Relaxed structures: F-43m CdTe(110) on P-3m1 CaMg2N2(10-11)

4 cells of CdTe(110) on 5 of CaMg2N2(10-11), with [1-11] along [4-51-3]; the film is strained by +3.7% and −4.6% in the plane and −0.3% along its normal. The learned potential PET-MAD placed the film on the substrate, for up to three pairs of terminations. DFT then relaxed up to 6 Å on each side of the interface, with the rest of the substrate held and the rest of the film rigid, and the same atoms of each slab alone.

The interface (35 Ca, 40 Cd, 70 Mg, 70 N and 40 Te atoms), relaxed in r2SCAN+rVV10:
255
Lattice="-8.8079 -6.768 0 8.8079 -6.768 0 0 0 56" pbc="T T F"
Mg -0.004 -11.191 7.565
Mg -5.288 -4.423 7.565
Mg -1.765 -4.423 7.565
Mg 1.758 -4.423 7.565
Mg 5.281 -4.423 7.565
N -1.764 -10.236 8.101
N 1.759 -10.236 8.101
N -3.525 -3.468 8.101
N -0.002 -3.468 8.101
N 3.521 -3.468 8.101
Ca -3.519 -8.189 8.204
Ca 0.004 -8.189 8.204
Ca 3.527 -8.189 8.204
Ca -1.757 -1.421 8.204
Ca 1.766 -1.421 8.204
N -0.003 -13.154 8.536
N -5.288 -6.386 8.536
N -1.764 -6.386 8.536
N 1.759 -6.386 8.536
N 5.282 -6.386 8.536
Mg -7.05 -5.447 9.194
Mg -3.527 -5.447 9.194
Mg -0.004 -5.447 9.194
Mg 3.519 -5.447 9.194
Mg 7.043 -5.447 9.194
Mg -1.762 -9.741 10.149
Mg 1.762 -9.741 10.149
Mg -3.523 -2.973 10.149
Mg 0 -2.973 10.149
Mg 3.523 -2.973 10.149
N -3.523 -8.79 10.816
N 0 -8.79 10.816
N 3.524 -8.79 10.816
N -1.761 -2.022 10.816
N 1.762 -2.022 10.816
Ca -5.285 -6.901 11.018
Ca -1.762 -6.901 11.018
Ca 1.761 -6.901 11.018
Ca 5.284 -6.901 11.018
Ca -0.001 -0.133 11.018
N -1.762 -11.75 11.23
N 1.761 -11.75 11.23
N -3.523 -4.982 11.23
N 0 -4.982 11.23
N 3.523 -4.982 11.23
Mg -3.524 -10.79 11.849
Mg 0 -10.79 11.849
Mg 3.523 -10.79 11.849
Mg -1.762 -4.022 11.849
Mg 1.761 -4.022 11.849
Mg -3.523 -8.36 12.895
Mg 0 -8.36 12.895
Mg 3.523 -8.36 12.895
Mg -1.762 -1.592 12.895
Mg 1.762 -1.592 12.895
N -5.285 -7.403 13.552
N -1.762 -7.404 13.552
N 1.762 -7.404 13.552
N 5.285 -7.404 13.552
N 0 -0.635 13.552
Ca -7.046 -5.502 13.731
Ca -3.523 -5.502 13.731
Ca 0 -5.502 13.731
Ca 3.523 -5.502 13.731
Ca 7.046 -5.502 13.731
N -3.523 -10.368 13.91
N 0 -10.368 13.91
N 3.523 -10.368 13.91
N -1.762 -3.6 13.91
N 1.762 -3.6 13.91
Mg -5.285 -9.412 14.566
Mg -1.762 -9.412 14.566
Mg 1.762 -9.412 14.566
Mg 5.285 -9.412 14.566
Mg 0 -2.644 14.566
Mg -5.285 -6.985 15.619
Mg -1.762 -6.985 15.619
Mg 1.762 -6.985 15.619
Mg 5.285 -6.985 15.619
Mg 0 -0.217 15.619
N -7.046 -6.028 16.275
N -3.523 -6.028 16.275
N 0 -6.028 16.275
N 3.523 -6.028 16.275
N 7.046 -6.028 16.275
Ca 0 -10.895 16.454
Ca -5.285 -4.127 16.454
Ca -1.762 -4.127 16.454
Ca 1.762 -4.127 16.454
Ca 5.285 -4.127 16.454
N -5.285 -8.993 16.633
N -1.762 -8.993 16.633
N 1.762 -8.993 16.633
N 5.285 -8.993 16.633
N 0 -2.225 16.633
Mg -7.046 -8.036 17.289
Mg -3.523 -8.036 17.289
Mg 0 -8.036 17.289
Mg 3.523 -8.036 17.289
Mg 7.046 -8.036 17.289
Mg -7.046 -5.609 18.343
Mg -3.523 -5.609 18.343
Mg 0 -5.609 18.343
Mg 3.523 -5.609 18.343
Mg 7.046 -5.609 18.343
N 0 -11.421 18.999
N -5.285 -4.652 18.999
N -1.762 -4.652 18.999
N 1.762 -4.652 18.999
N 5.285 -4.652 18.999
Ca -1.762 -9.519 19.178
Ca 1.762 -9.519 19.178
Ca -3.523 -2.751 19.178
Ca 0 -2.751 19.178
Ca 3.523 -2.751 19.178
N -7.046 -7.617 19.357
N -3.523 -7.617 19.357
N 0 -7.617 19.357
N 3.523 -7.617 19.357
N 7.046 -7.617 19.357
Mg 0 -13.429 20.013
Mg -5.285 -6.661 20.013
Mg -1.762 -6.661 20.013
Mg 1.762 -6.661 20.013
Mg 5.285 -6.661 20.013
Mg 1.762 -4.226 21.032
Mg 0 -11.017 21.09
Mg -5.284 -4.249 21.09
Mg -1.754 -4.24 21.065
Mg 5.277 -4.239 21.064
N 0.006 -3.264 21.611
N 3.517 -3.264 21.611
N -1.769 -10.088 21.722
N 1.762 -10.081 21.732
N -3.515 -3.32 21.722
Ca -7.046 -8.106 21.854
Ca -3.518 -8.117 21.874
Ca 0.011 -8.127 21.892
Ca 3.512 -8.127 21.892
Ca 7.041 -8.117 21.874
N -0.005 -12.987 22.149
N 1.762 -6.261 22.072
N -5.279 -6.219 22.149
N -1.753 -6.245 22.123
N 5.277 -6.245 22.123
Mg 3.488 -5.309 22.75
Mg -1.784 -12.065 22.797
Mg 1.762 -12.062 22.828
Mg -3.5 -5.298 22.798
Mg 0.036 -5.309 22.751
Mg 0.025 -2.833 23.605
Mg 3.497 -2.833 23.604
Mg -1.798 -9.556 23.718
Mg 1.761 -9.534 23.728
Mg -3.488 -2.789 23.718
N 1.761 -1.839 24.243
N -0.011 -8.652 24.304
N 3.533 -8.653 24.303
N -3.548 -8.614 24.261
N -1.738 -1.846 24.261
Ca -5.266 -6.985 24.713
Ca -1.664 -6.863 24.703
Ca 5.191 -6.864 24.702
N 0.038 -4.705 24.749
N 3.484 -4.705 24.747
Ca -0.019 -0.215 24.712
Ca 1.765 -6.82 24.879
N -1.845 -11.457 25.059
N 1.76 -11.476 25.075
N -3.441 -4.688 25.059
Mg 1.761 -3.712 25.328
Mg -3.672 -10.413 25.393
Mg -1.613 -3.644 25.395
Mg -0.037 -10.418 25.465
Mg 3.558 -10.419 25.464
Cd -7.052 -5.525 27.283
Cd -3.095 -5.433 27.258
Cd 6.609 -5.432 27.259
Te -4.962 -7.417 27.706
Te -0.607 -7.09 27.681
Te 4.11 -7.084 27.676
Te -0.336 -0.651 27.704
Cd 1.75 -5.845 28.307
Te -2.57 -10.695 29.72
Te 1.755 -10.609 29.695
Te -2.736 -3.925 29.72
Cd -0.461 -8.852 29.868
Cd 3.966 -8.846 29.863
Cd -4.685 -8.925 30.003
Te 1.751 -3.678 29.975
Cd -0.619 -2.156 30.002
Te -4.855 -7.173 32.148
Te -0.451 -7.173 32.148
Te 3.952 -7.173 32.148
Cd -7.058 -5.427 32.148
Cd -2.654 -5.427 32.148
Cd 1.75 -5.427 32.148
Cd 6.154 -5.427 32.148
Te -0.451 -0.405 32.148
Te -2.653 -10.557 34.448
Te 1.75 -10.557 34.448
Cd -4.856 -8.811 34.448
Cd -0.452 -8.811 34.448
Cd 3.952 -8.811 34.448
Te -2.653 -3.789 34.448
Te 1.75 -3.789 34.448
Cd -0.452 -2.043 34.448
Te -4.855 -7.173 36.749
Te -0.451 -7.173 36.749
Te 3.952 -7.173 36.749
Cd -7.058 -5.427 36.749
Cd -2.654 -5.427 36.749
Cd 1.75 -5.427 36.749
Cd 6.154 -5.427 36.749
Te -0.451 -0.405 36.749
Te -2.653 -10.557 39.049
Te 1.75 -10.557 39.049
Cd -4.856 -8.811 39.049
Cd -0.452 -8.811 39.049
Cd 3.952 -8.811 39.049
Te -2.653 -3.789 39.049
Te 1.75 -3.789 39.049
Cd -0.452 -2.043 39.049
Te -4.855 -7.173 41.35
Te -0.451 -7.173 41.35
Te 3.952 -7.173 41.35
Cd -7.058 -5.427 41.35
Cd -2.654 -5.427 41.35
Cd 1.75 -5.427 41.35
Cd 6.154 -5.427 41.35
Te -0.451 -0.405 41.35
Te -2.653 -10.557 43.65
Te 1.75 -10.557 43.65
Cd -4.856 -8.811 43.65
Cd -0.452 -8.811 43.65
Cd 3.952 -8.811 43.65
Te -2.653 -3.789 43.65
Te 1.75 -3.789 43.65
Cd -0.452 -2.043 43.65
Te -4.855 -7.117 45.899
Te -0.451 -7.117 45.899
Te 3.953 -7.117 45.899
Te -0.451 -0.349 45.899
Cd 1.752 -12.116 46.044
Cd -2.652 -5.348 46.044
Cd 1.752 -5.348 46.044
Cd 6.156 -5.348 46.044
Cd -4.854 -9.28 47.611
Cd -0.45 -9.28 47.611
Cd 3.953 -9.28 47.611
Cd -0.45 -2.512 47.611
Te -2.652 -10.705 48.455
Te 1.751 -10.705 48.455
Te -2.652 -3.937 48.455
Te 1.751 -3.937 48.455

The strained slab of F-43m CdTe(110) alone (40 Cd and 40 Te atoms), relaxed in r2SCAN+rVV10:
80
Lattice="-8.8079 -6.768 0 8.8079 -6.768 0 0 0 34.56" pbc="T T F"
Te -4.861 -7.331 6.725
Te -0.455 -7.331 6.726
Te 3.949 -7.331 6.724
Te -0.457 -0.564 6.724
Cd -7.063 -5.906 7.57
Cd -2.658 -5.906 7.57
Cd 1.746 -5.906 7.57
Cd 6.15 -5.905 7.569
Cd -4.86 -8.743 9.136
Cd -0.456 -8.743 9.136
Cd 3.948 -8.742 9.136
Cd -0.457 -1.975 9.136
Te -2.659 -10.511 9.282
Te 1.745 -10.512 9.282
Te -2.66 -3.744 9.282
Te 1.744 -3.743 9.282
Te -4.861 -7.183 11.528
Te -0.457 -7.183 11.528
Te 3.947 -7.183 11.528
Cd -7.064 -5.436 11.529
Cd -2.66 -5.436 11.529
Cd 1.744 -5.436 11.529
Cd 6.148 -5.436 11.529
Te -0.457 -0.415 11.528
Te -2.659 -10.567 13.829
Te 1.745 -10.567 13.829
Cd -4.862 -8.82 13.829
Cd -0.458 -8.82 13.829
Cd 3.946 -8.82 13.829
Te -2.659 -3.799 13.829
Te 1.744 -3.799 13.829
Cd -0.458 -2.052 13.829
Te -4.861 -7.183 16.129
Te -0.457 -7.183 16.129
Te 3.947 -7.183 16.129
Cd -7.064 -5.436 16.13
Cd -2.66 -5.436 16.13
Cd 1.744 -5.436 16.13
Cd 6.148 -5.436 16.13
Te -0.457 -0.415 16.129
Te -2.659 -10.567 18.43
Te 1.745 -10.567 18.43
Cd -4.862 -8.82 18.43
Cd -0.458 -8.82 18.43
Cd 3.946 -8.82 18.43
Te -2.659 -3.799 18.43
Te 1.744 -3.799 18.43
Cd -0.458 -2.052 18.43
Te -4.861 -7.183 20.73
Te -0.457 -7.183 20.73
Te 3.947 -7.183 20.73
Cd -7.064 -5.436 20.731
Cd -2.66 -5.436 20.731
Cd 1.744 -5.436 20.731
Cd 6.148 -5.436 20.731
Te -0.457 -0.415 20.73
Te -2.659 -10.567 23.031
Te 1.745 -10.567 23.031
Cd -4.862 -8.82 23.031
Cd -0.458 -8.82 23.031
Cd 3.946 -8.82 23.031
Te -2.659 -3.799 23.031
Te 1.744 -3.799 23.031
Cd -0.458 -2.052 23.031
Te -4.861 -7.127 25.279
Te -0.457 -7.127 25.279
Te 3.947 -7.127 25.279
Te -0.457 -0.359 25.279
Cd 1.746 -12.126 25.424
Cd -2.658 -5.358 25.424
Cd 1.746 -5.358 25.424
Cd 6.15 -5.358 25.424
Cd -4.86 -9.29 26.991
Cd -0.456 -9.29 26.991
Cd 3.948 -9.29 26.991
Cd -0.456 -2.522 26.991
Te -2.658 -10.715 27.836
Te 1.746 -10.715 27.836
Te -2.658 -3.947 27.836
Te 1.746 -3.947 27.836
